Relaxed structures from a DFT study of the aqueous cleavage of the Si-O bond of Si(CH3)3-OSiH3 (a cluster model of a low-k organosilicate) by H2SO4; 3 further explicit waters, its parts already together

They can include metastable forms and fragments. Learned potentials proposed many of the starting structures.

The reactants' complex (3 C, 20 H, 8 O, 1 S and 2 Si atoms, singlet), relaxed in B3LYP-D4 in a continuum of water:
34
pbc="F F F"
C 1.716 -1.255 0.292
Si 0.007 -1.274 1.031
C -0.314 0.199 2.117
C -0.327 -2.874 1.921
O -1.101 -1.158 -0.252
Si -1.335 -2.029 -1.649
O -2.813 0.865 -0.209
S -2.258 2.042 -1.128
O -1.271 2.771 -0.314
O -3.436 2.831 -1.424
O -1.645 1.402 -2.293
O 2.674 1.978 1.356
O 1.085 1.088 -2.651
O 1.304 2.704 -0.699
H 1.886 -0.332 -0.283
H 2.476 -1.308 1.089
H 1.871 -2.116 -0.38
H -1.336 0.175 2.529
H -0.186 1.14 1.561
H 0.395 0.199 2.961
H 0.359 -2.981 2.779
H -1.36 -2.907 2.304
H -0.176 -3.742 1.258
H -2.681 -1.696 -2.162
H -1.248 -3.478 -1.347
H -0.301 -1.677 -2.649
H -2.151 0.113 -0.158
H 0.317 2.743 -0.479
H 3.121 1.132 1.19
H 2.087 1.8 2.109
H 0.1 1.088 -2.604
H 1.352 0.172 -2.472
H 1.364 2.013 -1.463
H 1.825 2.375 0.12

The products' complex (3 C, 20 H, 8 O, 1 S and 2 Si atoms, singlet), relaxed in B3LYP-D4 in a continuum of water:
34
pbc="F F F"
C 2.495 1.951 -0.214
Si 0.717 1.427 -0.109
C -0.011 1.019 -1.767
C -0.318 2.626 0.859
O -2.549 -0.984 0.716
Si -3.867 -0.023 0.413
O 0.698 -0.094 0.695
S 0.64 -0.501 2.211
O 1.554 0.351 2.949
O -0.759 -0.336 2.621
O 1.046 -1.914 2.191
O 2.832 -1.782 -1.545
O 1.038 -3.04 -0.174
O -1.195 -2.388 -1.165
H 2.923 2.104 0.789
H 2.578 2.899 -0.771
H 3.099 1.193 -0.738
H -1.051 0.673 -1.665
H -0.006 1.911 -2.416
H 0.572 0.229 -2.267
H 0.095 2.796 1.866
H -1.355 2.272 0.959
H -0.338 3.595 0.332
H -4.629 -0.706 -0.656
H -3.455 1.327 -0.046
H -4.704 0.119 1.63
H -1.921 -0.737 1.443
H 1.056 -2.644 0.755
H 3.279 -1.127 -0.984
H 2.396 -1.255 -2.234
H 0.114 -2.783 -0.589
H 1.754 -2.548 -0.714
H -1.029 -1.764 -1.889
H -1.699 -1.867 -0.487

A reactant or product on its own (3 C, 10 H, 4 O, 1 S and 1 Si atoms, singlet), relaxed in B3LYP-D4 in a continuum of water:
19
pbc="F F F"
C -0.233 0.883 2.101
Si 0.373 0.223 0.484
C 1.718 1.241 -0.279
C 0.733 -1.594 0.505
O -1.044 0.45 -0.541
S -1.409 -0.093 -1.928
O -2.441 0.742 -2.465
O -0.235 -0.356 -2.702
O -2.008 -1.526 -1.62
H -1.09 0.3 2.473
H 0.575 0.823 2.849
H -0.537 1.938 2.01
H 1.405 2.293 -0.381
H 1.999 0.859 -1.272
H 2.611 1.211 0.367
H 1.575 -1.784 1.192
H -0.136 -2.169 0.863
H 1.018 -1.965 -0.491
H -2.874 -1.477 -1.165
